Relaxed point defects in BaCdSe2 (Pnma)

Each is one defect in a periodic cell, named by the atoms that it adds and removes. Nearby atoms may have rearranged, and its site needn't be the most stable one. Unless it was free, the lattice is the bulk crystal's, which may come from another functional.

One Se vacancy (Ba16Cd16Se31), relaxed in r2SCAN+rVV10:
63
Lattice="7.5675 -8.669 0 7.5675 8.669 0 15.135 0 14.4142" pbc="T T T"
Se 9.419 -5.365 0.303
Se 9.42 -1.049 0.301
Se 1.793 -1.093 0.379
Se 9.359 3.348 0.379
Cd 8.629 -7.555 1.612
Cd 8.625 1.139 1.608
Cd 8.694 -3.205 1.671
Ba 12.497 -5.398 1.997
Ba 4.875 -1.052 2.035
Ba 12.494 -1.016 1.995
Ba 12.441 3.307 2.033
Cd 7.983 5.464 2.074
Se 6.86 -3.207 3.467
Se 6.844 1.14 3.474
Se 14.411 1.115 3.473
Se 10.673 -7.519 3.657
Se 10.809 -3.207 3.655
Se 10.672 1.105 3.656
Se 10.634 5.462 3.689
Ba 8.624 -1.039 5.069
Ba 16.243 -1.027 5.06
Ba 8.676 3.282 5.059
Ba 16.191 3.295 5.069
Cd 12.122 1.121 5.838
Cd 19.684 1.134 5.845
Cd 12.082 5.463 5.849
Cd 11.95 -3.207 6.018
Se 13.352 -5.343 6.708
Se 13.351 -1.071 6.709
Se 20.875 -1.038 6.788
Se 13.307 3.294 6.788
Se 17.171 -3.207 7.507
Se 9.631 1.143 7.477
Se 17.199 1.113 7.478
Se 17.161 5.462 7.516
Cd 17.912 -5.366 8.892
Cd 10.334 -1.007 8.879
Cd 17.911 -1.049 8.894
Cd 17.898 3.264 8.883
Ba 14.097 1.122 9.239
Ba 21.666 1.133 9.238
Ba 14.122 -3.207 9.254
Ba 21.642 -3.207 9.253
Se 19.74 -5.372 10.697
Se 12.172 -1.034 10.655
Se 19.741 -1.041 10.698
Se 19.74 3.289 10.655
Se 15.904 -1.036 10.89
Se 23.476 -1.032 10.871
Se 15.907 3.288 10.872
Se 23.472 3.292 10.89
Ba 17.966 1.113 12.327
Ba 25.533 1.142 12.326
Ba 17.966 5.462 12.269
Ba 17.952 -3.207 12.359
Cd 22.081 -5.372 13.085
Cd 22.073 -1.042 13.077
Cd 22.195 3.314 13.191
Cd 22.196 7.611 13.193
Se 20.873 -3.207 14.007
Se 20.876 1.131 13.999
Se 28.443 1.124 13.997
Se 20.817 5.462 13.977
